Relaxed structures from a DFT study of Mg in place of Al at the 180° domain wall on (21-30) in wurtzite AlN

They can include metastable forms and reference structures, such as a clean host or a free molecule. Learned potentials proposed many of the starting structures, and made any amorphous part.

The defect with the wall at one place (Al107MgN108, charge -1), relaxed in r2SCAN+rVV10:
216
Lattice="10.0516 0 0 0 8.0474 0 -0.0002 2.8696 26.946" pbc="T T T"
N 2.697 0.238 0.378
Al 4.598 0.249 0.375
N 7.72 0.239 0.379
Al 9.622 0.25 0.38
N 0.183 1.941 0.712
Al 2.085 1.928 0.706
N 5.207 1.941 0.709
Al 7.109 1.93 0.706
N 2.691 5.419 1.379
Al 4.599 5.421 1.381
N 7.715 5.42 1.379
Al 9.624 5.422 1.384
N 0.195 7.133 1.683
Al 2.07 7.127 1.665
N 5.22 7.133 1.679
Al 7.096 7.128 1.666
N 2.703 2.539 2.345
Al 4.584 2.537 2.336
N 7.729 2.54 2.345
Al 9.61 2.538 2.337
N 0.191 4.254 2.677
Al 2.073 4.259 2.666
N 5.216 4.254 2.676
Al 7.098 4.26 2.666
N 2.696 7.71 3.334
Al 4.586 7.712 3.337
N 7.722 7.71 3.334
Al 9.611 7.712 3.338
N 0.183 1.387 3.67
Al 2.075 1.385 3.668
N 5.209 1.387 3.67
Al 7.1 1.385 3.668
N 2.697 4.831 4.331
Al 4.586 4.831 4.333
N 7.722 4.832 4.331
Al 9.612 4.831 4.334
N 0.183 6.556 4.659
Al 2.076 6.557 4.658
N 5.209 6.556 4.659
Al 7.101 6.557 4.658
N 2.696 1.959 5.329
Al 4.589 1.958 5.33
N 7.722 1.959 5.329
Al 9.614 1.959 5.33
N 0.184 3.684 5.656
Al 2.073 3.684 5.655
N 5.21 3.684 5.657
Al 7.099 3.685 5.655
N 2.697 7.128 6.318
Al 4.588 7.131 6.32
N 7.722 7.128 6.318
Al 9.613 7.131 6.318
N 0.183 0.805 6.653
Al 2.073 0.803 6.651
N 5.209 0.805 6.654
Al 7.099 0.804 6.652
N 2.704 4.261 7.311
Al 4.586 4.256 7.322
N 7.729 4.261 7.312
Al 9.612 4.256 7.322
N 0.19 5.976 7.639
N 5.216 5.976 7.642
Al 2.072 5.978 7.651
Al 7.097 5.979 7.652
N 2.708 1.381 8.308
Al 4.583 1.388 8.324
N 7.733 1.382 8.309
Al 9.609 1.388 8.322
N 0.179 3.096 8.606
Al 2.087 3.094 8.606
N 5.203 3.096 8.609
Al 7.112 3.095 8.607
N 2.695 6.574 9.276
Al 4.598 6.586 9.281
N 7.719 6.576 9.277
Al 9.621 6.588 9.277
N 0.184 8.277 9.608
Al 2.085 8.265 9.613
N 5.208 8.277 9.612
Al 7.11 8.267 9.615
Al 0.28 3.695 10.363
N 2.183 3.684 10.352
Al 5.306 3.695 10.367
N 7.208 3.685 10.354
Al 2.794 5.375 10.694
N 4.696 5.387 10.683
Al 7.82 5.377 10.695
N 9.722 5.387 10.673
Al 0.276 8.868 11.371
N 2.186 8.865 11.356
Al 5.302 8.867 11.374
N 7.211 8.867 11.358
N 9.704 2.532 11.649
Al 2.803 2.527 11.658
N 4.679 2.532 11.656
Al 7.829 2.528 11.66
Al 0.289 5.985 12.312
N 2.17 5.987 12.315
Al 5.313 5.983 12.325
N 7.192 5.986 12.318
N 9.705 7.697 12.645
Al 2.798 7.705 12.659
N 4.679 7.699 12.654
Al 7.823 7.705 12.659
Al 0.277 3.111 13.326
N 2.169 3.108 13.31
Al 5.307 3.111 13.331
N 7.197 3.11 13.314
N 4.678 4.833 13.642
N 9.71 4.839 13.616
Al 2.787 4.832 13.658
Al 7.822 4.834 13.66
Al 0.278 8.268 14.319
N 2.168 8.275 14.309
Al 5.302 8.276 14.326
N 7.19 8.277 14.31
N 9.706 1.937 14.618
Al 2.782 1.955 14.65
N 4.675 1.953 14.637
Al 7.817 1.955 14.652
Al 0.263 5.397 15.306
N 2.163 5.405 15.303
Al 5.298 5.408 15.312
N 7.178 5.414 15.298
N 4.668 7.13 15.641
N 9.702 7.13 15.636
Al 2.776 7.128 15.654
Al 7.812 7.129 15.651
Al 0.261 2.542 16.292
N 2.162 2.531 16.297
Al 5.295 2.526 16.309
N 7.175 2.52 16.301
N 9.65 4.221 16.517
Al 2.794 4.257 16.646
N 4.691 4.251 16.622
Al 7.809 4.252 16.631
Al 0.258 7.712 17.318
N 2.158 7.707 17.305
Al 5.294 7.709 17.306
N 7.175 7.709 17.295
Al 2.768 9.433 17.638
N 4.662 9.431 17.635
Al 7.813 9.428 17.636
N 9.701 9.448 17.624
Mg 0.263 4.824 18.297
N 2.29 4.828 18.299
Al 5.282 4.828 18.3
N 7.182 4.827 18.3
Al 2.791 6.549 18.631
N 4.69 6.568 18.637
Al 7.808 6.562 18.635
N 9.65 6.665 18.655
Al 0.254 9.999 19.309
N 2.157 9.999 19.303
Al 5.294 9.995 19.296
N 7.176 9.987 19.297
Al 2.792 3.681 19.622
N 4.69 3.668 19.642
Al 7.809 3.67 19.633
N 9.65 3.602 19.722
Al 0.261 7.127 20.286
N 2.162 7.127 20.298
Al 5.295 7.129 20.295
N 7.175 7.128 20.309
Al 7.819 8.848 20.622
Al 2.775 8.851 20.623
N 4.668 8.852 20.635
N 9.704 8.843 20.658
Al 0.262 4.235 21.289
N 2.163 4.249 21.297
Al 5.298 4.251 21.289
N 7.178 4.255 21.304
Al 2.779 5.973 21.612
N 4.67 5.975 21.627
Al 7.815 5.975 21.614
N 9.704 5.97 21.634
Al 0.272 9.43 22.293
N 2.166 9.427 22.299
Al 5.3 9.427 22.282
N 7.192 9.429 22.294
Al 2.788 3.105 22.61
N 4.677 3.103 22.627
Al 7.822 3.107 22.609
N 9.707 3.103 22.655
Al 0.277 6.55 23.275
N 2.169 6.549 23.288
Al 5.304 6.551 23.272
N 7.195 6.55 23.288
Al 2.794 8.271 23.605
N 4.685 8.274 23.622
Al 7.821 8.273 23.604
N 9.71 8.272 23.63
Al 0.287 3.679 24.29
N 2.169 3.684 24.285
Al 5.311 3.677 24.276
N 7.192 3.683 24.283
Al 2.8 5.4 24.607
N 4.682 5.397 24.612
Al 7.826 5.4 24.607
N 9.707 5.399 24.62
Al 0.291 8.857 25.28
N 2.167 8.851 25.279
Al 5.317 8.857 25.275
N 7.193 8.852 25.279
Al 2.791 10.563 25.562
N 4.699 10.565 25.578
Al 7.817 10.565 25.562
N 9.727 10.564 25.588
Al 0.28 6.01 26.241
N 2.184 5.996 26.249
Al 5.306 6.008 26.236
N 7.208 5.997 26.248
Al 2.794 7.688 26.568
N 4.696 7.699 26.58
Al 7.82 7.689 26.568
N 9.722 7.699 26.585

The defect with the wall at one place (Al107MgN108, charge -1), relaxed in r2SCAN+rVV10:
216
Lattice="10.0516 0 0 0 8.0474 0 -0.0002 2.8696 26.946" pbc="T T T"
N 2.683 0.239 0.367
Al 4.585 0.248 0.38
N 7.708 0.237 0.365
Al 9.611 0.248 0.376
N 0.169 1.941 0.685
Al 2.071 1.93 0.708
N 5.195 1.941 0.696
Al 7.097 1.929 0.707
N 2.681 5.42 1.37
Al 4.589 5.42 1.387
N 7.705 5.418 1.369
Al 9.615 5.421 1.383
N 0.187 7.132 1.661
Al 2.062 7.129 1.672
N 5.212 7.133 1.669
Al 7.088 7.128 1.671
N 2.699 2.54 2.33
Al 4.578 2.536 2.338
N 7.721 2.54 2.328
Al 9.602 2.538 2.324
N 0.186 4.25 2.657
Al 2.068 4.258 2.672
N 5.212 4.252 2.666
Al 7.093 4.258 2.671
N 2.694 7.711 3.327
Al 4.584 7.712 3.343
N 7.722 7.709 3.322
Al 9.614 7.712 3.338
N 0.181 1.393 3.629
Al 2.069 1.387 3.672
N 5.213 1.387 3.654
Al 7.104 1.385 3.671
N 2.7 4.831 4.322
Al 4.589 4.829 4.339
N 7.723 4.828 4.322
Al 9.613 4.822 4.332
N 0.185 6.538 4.631
N 5.216 6.554 4.649
Al 2.075 6.556 4.665
Al 7.109 6.556 4.662
Al 9.628 1.95 5.319
N 2.713 1.968 5.311
Al 4.593 1.961 5.325
N 7.728 1.959 5.315
N 0.189 3.684 5.649
Al 2.079 3.682 5.663
N 5.223 3.684 5.654
Al 7.115 3.681 5.666
N 2.716 7.121 6.314
Al 4.596 7.127 6.322
N 7.729 7.132 6.31
Al 9.63 7.142 6.305
N 0.241 0.774 6.53
Al 2.082 0.805 6.644
N 5.2 0.804 6.634
Al 7.097 0.811 6.658
N 2.716 4.262 7.308
Al 4.597 4.263 7.319
N 7.733 4.26 7.317
Al 9.634 4.265 7.331
N 0.19 6.002 7.637
Al 2.078 5.982 7.649
N 5.229 5.985 7.647
Al 7.122 5.986 7.651
N 2.708 1.38 8.313
Al 4.609 1.381 8.313
N 7.6 1.381 8.312
Mg 9.628 1.377 8.309
Al 2.083 3.116 8.648
N 5.201 3.122 8.65
Al 7.099 3.102 8.644
N 0.241 3.218 8.668
N 2.715 6.54 9.31
Al 4.597 6.548 9.309
N 7.734 6.553 9.316
Al 9.637 6.553 9.322
Al 2.082 8.271 9.646
Al 7.099 8.281 9.635
N 0.241 8.203 9.735
N 5.2 8.269 9.655
N 2.716 3.682 10.322
Al 4.596 3.683 10.308
N 7.729 3.68 10.311
Al 9.63 3.68 10.299
Al 2.072 5.402 10.635
N 5.223 5.405 10.648
Al 7.116 5.404 10.635
N 0.187 5.397 10.671
N 7.728 8.849 11.309
Al 9.629 8.836 11.302
N 2.713 8.856 11.317
Al 4.593 8.852 11.302
N 0.187 2.523 11.647
Al 2.076 2.528 11.627
N 5.221 2.529 11.64
Al 7.112 2.527 11.625
N 2.699 5.982 12.307
Al 4.591 5.981 12.295
N 7.724 5.98 12.311
Al 9.619 5.984 12.306
Al 2.069 7.707 12.622
N 5.214 7.704 12.64
Al 7.103 7.706 12.623
N 0.183 7.704 12.668
N 2.696 3.103 13.301
Al 4.587 3.104 13.285
N 7.722 3.102 13.301
Al 9.614 3.103 13.288
N 0.181 4.825 13.643
Al 2.07 4.826 13.617
N 5.206 4.827 13.635
Al 7.097 4.825 13.618
N 2.699 8.284 14.296
Al 4.58 8.278 14.289
N 7.722 8.284 14.298
Al 9.604 8.28 14.303
N 0.184 1.952 14.633
Al 2.064 1.953 14.62
N 5.209 1.951 14.626
Al 7.09 1.954 14.62
N 2.698 5.406 15.291
Al 4.573 5.41 15.288
N 7.723 5.404 15.292
Al 9.6 5.41 15.293
N 0.164 7.117 15.601
Al 2.074 7.118 15.575
N 5.191 7.118 15.591
Al 7.1 7.117 15.575
Al 4.585 2.562 16.249
N 7.707 2.55 16.262
N 2.683 2.551 16.262
Al 9.611 2.563 16.254
Al 2.071 4.242 16.581
Al 7.097 4.242 16.581
N 0.169 4.253 16.598
N 5.195 4.253 16.593
Al 0.269 7.72 17.339
N 2.171 7.71 17.338
Al 5.293 7.719 17.334
N 7.194 7.708 17.337
Al 2.782 9.4 17.665
N 4.684 9.412 17.668
Al 7.806 9.399 17.665
N 9.708 9.411 17.671
Al 0.267 4.845 18.343
N 2.176 4.842 18.338
Al 5.292 4.844 18.34
N 7.2 4.842 18.338
Al 2.796 6.551 18.625
N 4.671 6.556 18.638
Al 7.821 6.55 18.625
N 9.696 6.556 18.641
Al 0.281 10.008 19.296
N 2.162 10.01 19.304
Al 5.307 10.008 19.295
N 7.188 10.009 19.304
Al 2.793 3.682 19.625
N 4.675 3.677 19.635
Al 7.818 3.682 19.625
N 9.7 3.677 19.636
Al 0.28 7.135 20.297
N 2.17 7.133 20.293
Al 5.305 7.135 20.296
N 7.195 7.133 20.293
Al 2.791 8.855 20.627
N 4.682 8.858 20.628
Al 7.816 8.855 20.627
N 9.708 8.858 20.629
Al 0.279 4.254 21.292
N 2.169 4.255 21.29
Al 5.305 4.254 21.292
N 7.194 4.254 21.29
Al 2.79 5.98 21.617
N 4.682 5.979 21.618
Al 7.815 5.98 21.616
N 9.708 5.979 21.618
Al 0.277 9.429 22.289
N 2.169 9.43 22.288
Al 5.302 9.429 22.289
N 7.195 9.43 22.288
Al 2.792 3.107 22.614
N 4.681 3.107 22.616
Al 7.818 3.107 22.613
N 9.707 3.107 22.615
Al 0.278 6.554 23.277
N 2.169 6.552 23.276
Al 5.304 6.554 23.278
N 7.194 6.551 23.276
Al 2.792 8.274 23.611
N 4.682 8.276 23.613
Al 7.818 8.274 23.61
N 9.708 8.276 23.612
Al 0.279 3.679 24.28
N 2.162 3.684 24.271
Al 5.305 3.679 24.281
N 7.187 3.684 24.27
Al 2.794 5.402 24.61
N 4.675 5.399 24.601
Al 7.819 5.401 24.61
N 9.701 5.399 24.598
Al 0.282 8.858 25.281
N 2.158 8.852 25.268
Al 5.308 8.858 25.282
N 7.183 8.851 25.267
Al 2.779 10.565 25.566
N 4.688 10.566 25.567
Al 7.804 10.564 25.564
N 9.712 10.566 25.564
Al 0.27 6.011 26.235
N 2.172 5.999 26.235
Al 5.293 6.009 26.24
N 7.195 5.997 26.235
Al 2.781 7.69 26.573
N 4.683 7.7 26.57
Al 7.806 7.688 26.572
N 9.707 7.7 26.567

The defect with the wall at one place (Al107MgN108, charge -1), relaxed in r2SCAN+rVV10:
216
Lattice="10.0516 0 0 0 8.0474 0 -0.0002 2.8696 26.946" pbc="T T T"
N 2.69 0.238 0.369
Al 4.592 0.249 0.376
N 7.716 0.238 0.37
Al 9.617 0.25 0.376
N 0.176 1.942 0.703
Al 2.079 1.929 0.707
N 5.202 1.941 0.703
Al 7.104 1.929 0.707
N 2.685 5.419 1.372
Al 4.594 5.421 1.382
N 7.71 5.419 1.372
Al 9.619 5.422 1.381
N 0.189 7.134 1.671
Al 2.065 7.127 1.666
N 5.215 7.134 1.672
Al 7.091 7.128 1.666
N 2.698 2.539 2.338
Al 4.58 2.537 2.337
N 7.724 2.539 2.339
Al 9.605 2.538 2.337
N 0.186 4.254 2.666
Al 2.068 4.259 2.666
N 5.212 4.254 2.669
Al 7.094 4.259 2.667
N 2.692 7.71 3.326
Al 4.582 7.712 3.338
N 7.717 7.71 3.327
Al 9.607 7.712 3.337
N 0.18 1.387 3.661
Al 2.071 1.384 3.669
N 5.205 1.387 3.663
Al 7.097 1.385 3.671
N 2.694 4.832 4.322
Al 4.583 4.831 4.333
N 7.719 4.832 4.324
Al 9.608 4.832 4.33
N 0.18 6.557 4.65
Al 2.073 6.557 4.658
N 5.206 6.556 4.653
Al 7.098 6.558 4.66
N 2.694 1.958 5.322
Al 4.586 1.957 5.332
N 7.719 1.959 5.324
Al 9.612 1.958 5.33
N 0.182 3.684 5.639
N 5.208 3.683 5.648
Al 2.071 3.684 5.653
Al 7.097 3.684 5.655
N 2.695 7.128 6.311
Al 4.586 7.13 6.322
N 7.72 7.128 6.313
Al 9.611 7.132 6.32
N 0.179 0.805 6.645
N 5.21 0.804 6.647
Al 2.069 0.803 6.653
Al 7.1 0.805 6.657
N 2.706 4.262 7.3
Al 4.585 4.255 7.319
N 7.727 4.261 7.305
Al 9.611 4.255 7.311
N 0.188 5.972 7.628
N 5.215 5.974 7.638
Al 2.068 5.976 7.65
Al 7.097 5.978 7.655
N 2.709 1.38 8.301
Al 4.581 1.385 8.323
N 7.732 1.383 8.311
Al 9.611 1.39 8.33
N 0.189 3.099 8.576
Al 2.089 3.095 8.603
N 5.199 3.094 8.599
Al 7.11 3.097 8.611
N 2.692 6.569 9.271
Al 4.59 6.58 9.283
N 7.72 6.575 9.274
Al 9.624 6.578 9.276
N 0.195 8.259 9.587
Al 2.086 8.262 9.611
N 5.203 8.27 9.604
Al 7.107 8.264 9.62
N 2.181 3.683 10.345
N 7.186 3.699 10.348
Al 0.269 3.686 10.351
Al 5.297 3.699 10.362
Al 2.776 5.375 10.7
N 4.68 5.388 10.689
Al 7.819 5.377 10.7
N 9.722 5.388 10.68
Al 0.264 8.876 11.349
N 2.185 8.866 11.35
Al 5.29 8.861 11.37
N 7.185 8.857 11.363
N 9.647 2.495 11.526
N 4.689 2.527 11.643
Al 7.82 2.523 11.643
Al 2.809 2.529 11.659
Al 0.27 5.991 12.336
N 2.16 5.989 12.326
Al 5.307 5.988 12.323
N 7.179 5.993 12.317
N 9.703 7.721 12.648
Al 2.779 7.71 12.657
N 4.662 7.702 12.661
Al 7.824 7.707 12.656
Mg 0.268 3.103 13.314
N 2.296 3.107 13.317
Al 5.29 3.108 13.324
N 7.19 3.106 13.319
Al 2.797 4.825 13.653
N 4.696 4.847 13.657
Al 7.814 4.84 13.657
N 9.655 4.944 13.674
Al 0.26 8.274 14.334
N 2.161 8.275 14.325
Al 5.301 8.27 14.322
N 7.181 8.262 14.32
Al 2.794 1.958 14.64
N 4.695 1.944 14.661
Al 7.812 1.947 14.653
N 9.654 1.879 14.739
Al 0.264 5.402 15.306
N 2.165 5.404 15.319
Al 5.299 5.405 15.316
N 7.178 5.405 15.33
Al 2.778 7.128 15.644
Al 7.822 7.125 15.644
N 4.67 7.127 15.657
N 9.706 7.119 15.678
Al 0.264 2.512 16.309
N 2.165 2.525 16.317
Al 5.3 2.528 16.31
N 7.18 2.531 16.326
Al 2.78 4.25 16.633
N 4.672 4.252 16.648
Al 7.816 4.251 16.635
N 9.705 4.247 16.654
Al 0.274 7.707 17.312
N 2.166 7.703 17.318
Al 5.302 7.704 17.302
N 7.192 7.705 17.314
Al 2.786 9.428 17.634
N 4.677 9.425 17.649
Al 7.82 9.429 17.634
N 9.707 9.425 17.676
Al 0.276 4.827 18.296
N 2.168 4.829 18.308
Al 5.304 4.828 18.294
N 7.194 4.829 18.309
Al 2.791 6.552 18.629
N 4.682 6.552 18.64
Al 7.818 6.553 18.628
N 9.708 6.551 18.649
Al 0.281 10.004 19.308
N 2.172 10.003 19.309
Al 5.306 10.002 19.294
N 7.195 10.002 19.307
Al 2.794 3.68 19.623
N 4.684 3.679 19.634
Al 7.82 3.679 19.623
N 9.71 3.681 19.641
Al 0.281 7.129 20.293
N 2.173 7.128 20.3
Al 5.308 7.128 20.289
N 7.198 7.129 20.299
Al 2.796 8.852 20.623
N 4.686 8.852 20.633
Al 7.822 8.853 20.623
N 9.712 8.851 20.642
Al 0.283 4.256 21.287
N 2.174 4.255 21.293
Al 5.309 4.254 21.283
N 7.199 4.255 21.293
Al 2.796 5.978 21.617
N 4.687 5.978 21.625
Al 7.822 5.978 21.617
N 9.712 5.979 21.629
Al 0.283 9.427 22.29
N 2.176 9.428 22.293
Al 5.309 9.427 22.285
N 7.2 9.428 22.292
Al 2.799 3.106 22.609
N 4.688 3.106 22.618
Al 7.824 3.106 22.609
N 9.714 3.107 22.621
Al 0.284 6.554 23.279
N 2.176 6.551 23.284
Al 5.31 6.553 23.276
N 7.201 6.55 23.283
Al 2.8 8.273 23.608
N 4.689 8.275 23.618
Al 7.825 8.273 23.608
N 9.715 8.275 23.621
Al 0.287 3.679 24.278
N 2.169 3.684 24.274
Al 5.313 3.678 24.276
N 7.195 3.683 24.274
Al 2.802 5.4 24.609
N 4.683 5.398 24.607
Al 7.827 5.4 24.609
N 9.708 5.398 24.608
Al 0.29 8.858 25.28
N 2.166 8.852 25.273
Al 5.316 8.858 25.278
N 7.191 8.852 25.272
Al 2.788 10.564 25.562
N 4.697 10.567 25.571
Al 7.813 10.564 25.562
N 9.722 10.567 25.572
Al 0.276 6.009 26.239
N 2.179 5.996 26.242
Al 5.302 6.009 26.238
N 7.205 5.996 26.242
Al 2.789 7.688 26.569
N 4.691 7.7 26.574
Al 7.814 7.688 26.569
N 9.716 7.7 26.574

The defect with the wall at one place (Al107MgN108, charge -1), relaxed in r2SCAN+rVV10:
216
Lattice="10.0516 0 0 0 8.0474 0 -0.0002 2.8696 26.946" pbc="T T T"
N 2.688 0.238 0.37
Al 4.59 0.25 0.375
N 7.714 0.238 0.37
Al 9.616 0.25 0.376
N 0.174 1.942 0.702
Al 2.077 1.929 0.706
N 5.2 1.942 0.702
Al 7.102 1.929 0.706
N 2.682 5.418 1.372
Al 4.591 5.421 1.382
N 7.707 5.419 1.372
Al 9.616 5.422 1.382
N 0.187 7.134 1.672
Al 2.063 7.127 1.666
N 5.212 7.134 1.672
Al 7.088 7.127 1.666
N 2.695 2.54 2.337
Al 4.576 2.538 2.335
N 7.721 2.54 2.337
Al 9.602 2.538 2.335
N 0.183 4.255 2.668
Al 2.065 4.26 2.667
N 5.209 4.254 2.669
Al 7.091 4.26 2.666
N 2.688 7.709 3.327
Al 4.578 7.712 3.338
N 7.714 7.71 3.327
Al 9.604 7.712 3.337
N 0.176 1.387 3.658
Al 2.067 1.384 3.666
N 5.202 1.387 3.659
Al 7.093 1.385 3.667
N 2.689 4.832 4.324
Al 4.578 4.832 4.333
N 7.715 4.833 4.323
Al 9.604 4.833 4.331
N 0.176 6.558 4.652
Al 2.068 6.558 4.66
N 5.202 6.557 4.654
Al 7.094 6.559 4.66
N 2.69 1.958 5.317
Al 4.58 1.958 5.326
N 7.715 1.96 5.317
Al 9.606 1.958 5.325
N 0.177 3.682 5.641
N 5.202 3.682 5.648
Al 2.067 3.682 5.657
Al 7.093 3.684 5.656
N 2.689 7.131 6.315
Al 4.582 7.131 6.325
N 7.715 7.133 6.314
Al 9.608 7.132 6.324
N 0.176 0.81 6.641
N 5.205 0.809 6.642
Al 2.065 0.809 6.65
Al 7.095 0.811 6.653
N 2.691 4.254 7.305
Al 4.58 4.257 7.314
N 7.716 4.256 7.303
Al 9.607 4.256 7.307
N 0.176 5.975 7.634
Al 2.065 5.975 7.647
N 5.204 5.979 7.64
Al 7.095 5.979 7.648
N 2.699 1.386 8.297
Al 4.579 1.383 8.315
N 7.725 1.389 8.303
Al 9.611 1.382 8.323
N 0.186 3.107 8.612
Al 2.065 3.104 8.649
N 5.209 3.102 8.624
Al 7.089 3.108 8.646
N 2.703 6.547 9.297
Al 4.574 6.561 9.316
N 7.729 6.56 9.297
Al 9.608 6.554 9.315
N 0.189 8.252 9.58
Al 2.088 8.262 9.599
N 5.195 8.268 9.595
Al 7.107 8.271 9.606
N 2.7 3.697 10.265
Al 4.601 3.712 10.274
N 7.689 3.717 10.261
Al 9.602 3.707 10.261
N 0.177 5.398 10.601
Al 2.077 5.383 10.614
N 5.195 5.409 10.604
Al 7.098 5.402 10.61
Al 0.276 8.872 11.342
N 2.188 8.855 11.34
N 7.186 8.85 11.353
Al 5.298 8.865 11.36
N 9.675 2.47 11.569
Al 2.803 2.502 11.694
N 4.714 2.514 11.667
Al 7.82 2.498 11.679
Al 0.261 5.997 12.373
N 2.182 5.989 12.355
Al 5.294 6 12.367
N 7.192 6 12.352
N 9.706 7.72 12.645
Al 2.787 7.701 12.652
N 4.664 7.709 12.658
Al 7.832 7.702 12.65
Mg 0.281 3.106 13.314
N 2.294 3.106 13.325
Al 5.301 3.108 13.32
N 7.191 3.109 13.323
Al 2.804 4.823 13.649
N 4.694 4.839 13.662
Al 7.821 4.84 13.652
N 9.655 4.934 13.68
Al 0.265 8.279 14.332
N 2.166 8.276 14.321
Al 5.307 8.276 14.321
N 7.187 8.267 14.316
Al 2.799 1.956 14.646
N 4.699 1.948 14.664
Al 7.819 1.948 14.658
N 9.66 1.881 14.742
Al 0.27 5.4 15.31
N 2.169 5.401 15.32
Al 5.304 5.404 15.32
N 7.183 5.403 15.331
Al 2.781 7.126 15.64
Al 7.825 7.125 15.64
N 4.675 7.128 15.653
N 9.711 7.119 15.675
Al 0.268 2.512 16.312
N 2.169 2.524 16.321
Al 5.304 2.528 16.312
N 7.184 2.532 16.328
Al 2.784 4.25 16.635
Al 7.82 4.252 16.637
N 9.709 4.246 16.656
N 4.675 4.252 16.651
Al 0.277 7.706 17.31
N 2.17 7.702 17.316
Al 5.305 7.704 17.3
N 7.196 7.705 17.311
Al 2.79 9.427 17.636
N 4.681 9.425 17.65
Al 7.824 9.428 17.635
N 9.711 9.424 17.677
Al 0.279 4.827 18.298
N 2.171 4.828 18.31
Al 5.307 4.827 18.296
N 7.197 4.829 18.31
Al 2.794 6.552 18.629
N 4.685 6.552 18.64
Al 7.821 6.554 18.627
N 9.71 6.551 18.648
Al 0.284 10.003 19.309
N 2.175 10.002 19.311
Al 5.308 10.001 19.295
N 7.198 10.002 19.308
Al 2.796 3.679 19.625
N 4.686 3.679 19.635
Al 7.822 3.679 19.624
N 9.712 3.681 19.642
Al 0.283 7.129 20.293
N 2.175 7.128 20.3
Al 5.31 7.128 20.288
N 7.2 7.129 20.299
Al 2.798 8.852 20.624
N 4.688 8.851 20.634
Al 7.823 8.853 20.623
N 9.713 8.851 20.643
Al 0.284 4.255 21.288
N 2.175 4.255 21.294
Al 5.31 4.253 21.284
N 7.2 4.255 21.293
Al 2.798 5.978 21.617
N 4.688 5.978 21.624
Al 7.823 5.978 21.616
N 9.714 5.978 21.629
Al 0.284 9.427 22.291
N 2.176 9.427 22.293
Al 5.309 9.427 22.285
N 7.201 9.428 22.292
Al 2.799 3.106 22.61
N 4.689 3.106 22.619
Al 7.825 3.106 22.609
N 9.714 3.106 22.622
Al 0.285 6.553 23.278
N 2.176 6.55 23.283
Al 5.311 6.553 23.276
N 7.201 6.55 23.283
Al 2.8 8.273 23.608
N 4.689 8.275 23.618
Al 7.825 8.273 23.608
N 9.715 8.275 23.622
Al 0.287 3.679 24.278
N 2.169 3.683 24.274
Al 5.312 3.678 24.276
N 7.194 3.683 24.274
Al 2.801 5.4 24.608
N 4.682 5.398 24.606
Al 7.827 5.4 24.608
N 9.708 5.398 24.608
Al 0.289 8.858 25.281
N 2.165 8.851 25.273
Al 5.315 8.858 25.279
N 7.191 8.852 25.272
Al 2.787 10.564 25.562
N 4.696 10.567 25.572
Al 7.812 10.564 25.562
N 9.722 10.567 25.573
Al 0.275 6.009 26.239
N 2.178 5.996 26.241
Al 5.301 6.009 26.238
N 7.203 5.996 26.241
Al 2.788 7.688 26.569
N 4.689 7.7 26.574
Al 7.813 7.688 26.568
N 9.715 7.7 26.575
